Relaxed structures: Im-3m Na(110) on Fm-3m Cu(110)

3 cells of Na(110) on 4 of Cu(110), with [1-1-1] along [001]; the film is strained by −1.5% and −1.5% in the plane and +1.4% along its normal. The learned potential PET-MAD placed the film on the substrate, for up to three pairs of terminations. DFT then relaxed up to 6 Å on each side of the interface, with the rest of the substrate held and the rest of the film rigid, and the same atoms of each slab alone.

The interface (Cu40Na12), relaxed in r2SCAN+rVV10:
52
Lattice="0 3.5694 0 -10.0957 0 0 0 0 35.84" pbc="T T F"
Cu -8.83 1.783 6.897
Cu -6.306 1.783 6.897
Cu -3.782 1.783 6.897
Cu -1.258 1.783 6.897
Cu -10.092 3.568 8.032
Cu -7.568 3.568 8.032
Cu -5.044 3.568 8.032
Cu -2.52 3.568 8.032
Cu -8.829 1.785 9.329
Cu -6.305 1.785 9.329
Cu -3.781 1.785 9.329
Cu -1.257 1.785 9.329
Cu -10.094 0 10.565
Cu -7.57 0 10.565
Cu -5.046 0 10.565
Cu -2.523 0 10.565
Cu -8.834 1.785 11.803
Cu -6.31 1.785 11.803
Cu -3.786 1.785 11.803
Cu -1.262 1.785 11.803
Cu -7.57 0 13.051
Cu -5.046 0 13.071
Cu -2.531 0 13.072
Cu -0.007 0 13.052
Cu -8.84 1.785 14.305
Cu -6.307 1.785 14.323
Cu -3.791 1.785 14.344
Cu -1.276 1.785 14.325
Cu -7.574 0 15.527
Cu -0.013 0 15.531
Cu -5.05 0 15.587
Cu -2.536 3.569 15.591
Cu -8.844 1.785 16.844
Cu -6.314 1.787 16.884
Cu -3.795 1.784 16.927
Cu -1.276 1.782 16.887
Cu -7.608 0.006 17.947
Cu -10.078 3.565 17.954
Cu -5.093 0.001 18.061
Cu -2.505 3.567 18.068
Na -7.118 1.818 20.022
Na -3.841 1.778 20.048
Na -0.572 1.758 20.013
Na -5.567 0.242 23.019
Na -2.131 3.258 23.016
Na -8.903 1.692 23.139
Na -0.494 0.54 25.982
Na -3.859 1.729 25.982
Na -7.224 2.919 25.982
Na -5.541 0.544 28.979
Na -8.906 1.734 28.979
Na -2.176 2.923 28.979

The strained slab of Im-3m Na(110) alone (Na12), relaxed in r2SCAN+rVV10:
12
Lattice="0 3.5694 0 -10.0957 0 0 0 0 22.4" pbc="T T F"
Na -0.507 0.544 6.703
Na -3.872 1.734 6.703
Na -7.238 2.924 6.703
Na -5.555 0.544 9.703
Na -8.92 1.734 9.703
Na -2.19 2.924 9.703
Na -0.506 0.539 12.7
Na -3.871 1.729 12.7
Na -7.236 2.919 12.7
Na -5.554 0.543 15.697
Na -8.919 1.733 15.697
Na -2.188 2.923 15.697
